Relaxed structures from a DFT study of gaseous MgClI; name: chloroiodomagnesium

They can include metastable forms and fragments. An ion may have rearranged or come apart. Learned potentials proposed many of the starting structures.

The neutral form of MgClI (1 Cl, 1 I and 1 Mg atoms, singlet), relaxed in ωB97X-D3(BJ):
3
pbc="F F F"
Mg 0.103 -0.01 0.038
Cl 2.132 -0.194 0.784
I -2.235 0.204 -0.821

The cation of MgClI (1 Cl, 1 I and 1 Mg atoms, charge +1, doublet), relaxed in ωB97X-D3(BJ):
3
pbc="F F F"
Mg 0.196 -0.016 0.048
Cl 2.224 -0.189 0.647
I -2.42 0.205 -0.696

The anion of MgClI (1 Cl, 1 I and 1 Mg atoms, charge -1, doublet), relaxed in ωB97X-D3(BJ):
3
pbc="F F F"
Mg 0.391 -0.351 -0.708
Cl 1.782 -0.018 1.087
I -2.173 0.369 -0.379
